Relaxed crystal structures

KNaLa2O4 (Pmma), relaxed in r2SCAN:
{"group": "Pmma", "cell": {"a": 12.077, "b": 3.677, "c": 6.384}, "sites": [["La", "2a", 0, 0, 0], ["La", "2d", 0, 0.5, 0.5], ["Na", "2e", 0.25, 0, 0.6707], ["K", "2f", 0.25, 0.5, 0.1692], ["O", "4i", 0.099, 0, 0.3342], ["O", "4j", 0.1019, 0.5, 0.8317]]}

K3NaLa4O8 (Pmm2), relaxed in r2SCAN:
{"group": "Pmm2", "cell": {"a": 3.691, "b": 12.301, "c": 6.4}, "sites": [["La", "2g", 0, 0.2445, 0], ["La", "2h", 0.5, 0.2446, 0.5025], ["Na", "1a", 0, 0, 0.6693], ["K", "1c", 0.5, 0, 0.1702], ["K", "1b", 0, 0.5, 0.3341], ["K", "1d", 0.5, 0.5, 0.8351], ["O", "2g", 0, 0.1484, 0.3389], ["O", "2h", 0.5, 0.1443, 0.8299], ["O", "2g", 0, 0.3438, 0.6711], ["O", "2h", 0.5, 0.3423, 0.1649]]}

K3NaLa4O8 (R-3m), relaxed in r2SCAN:
{"group": "R-3m", "cell": {"a": 3.703, "c": 72.46}, "sites": [["Na", "3a", 0, 0, 0], ["K", "3b", 0, 0, 0.5], ["K", "6c", 0, 0, 0.2526], ["La", "6c", 0, 0, 0.3711], ["La", "6c", 0, 0, 0.1237], ["O", "6c", 0, 0, 0.3121], ["O", "6c", 0, 0, 0.0544], ["O", "6c", 0, 0, 0.4403], ["O", "6c", 0, 0, 0.193]]}

K3NaLa4O8 (R3m), relaxed in r2SCAN:
{"group": "R3m", "cell": {"a": 3.711, "c": 74.087}, "sites": [["Na", "3a", 0, 0, 0], ["K", "3a", 0, 0, 0.0856], ["K", "3a", 0, 0, 0.503], ["K", "3a", 0, 0, 0.254], ["La", "3a", 0, 0, 0.3775], ["La", "3a", 0, 0, 0.7947], ["La", "3a", 0, 0, 0.8793], ["La", "3a", 0, 0, 0.6299], ["O", "3a", 0, 0, 0.0291], ["O", "3a", 0, 0, 0.7277], ["O", "3a", 0, 0, 0.4458], ["O", "3a", 0, 0, 0.145], ["O", "3a", 0, 0, 0.197], ["O", "3a", 0, 0, 0.5628], ["O", "3a", 0, 0, 0.9477], ["O", "3a", 0, 0, 0.3134]]}
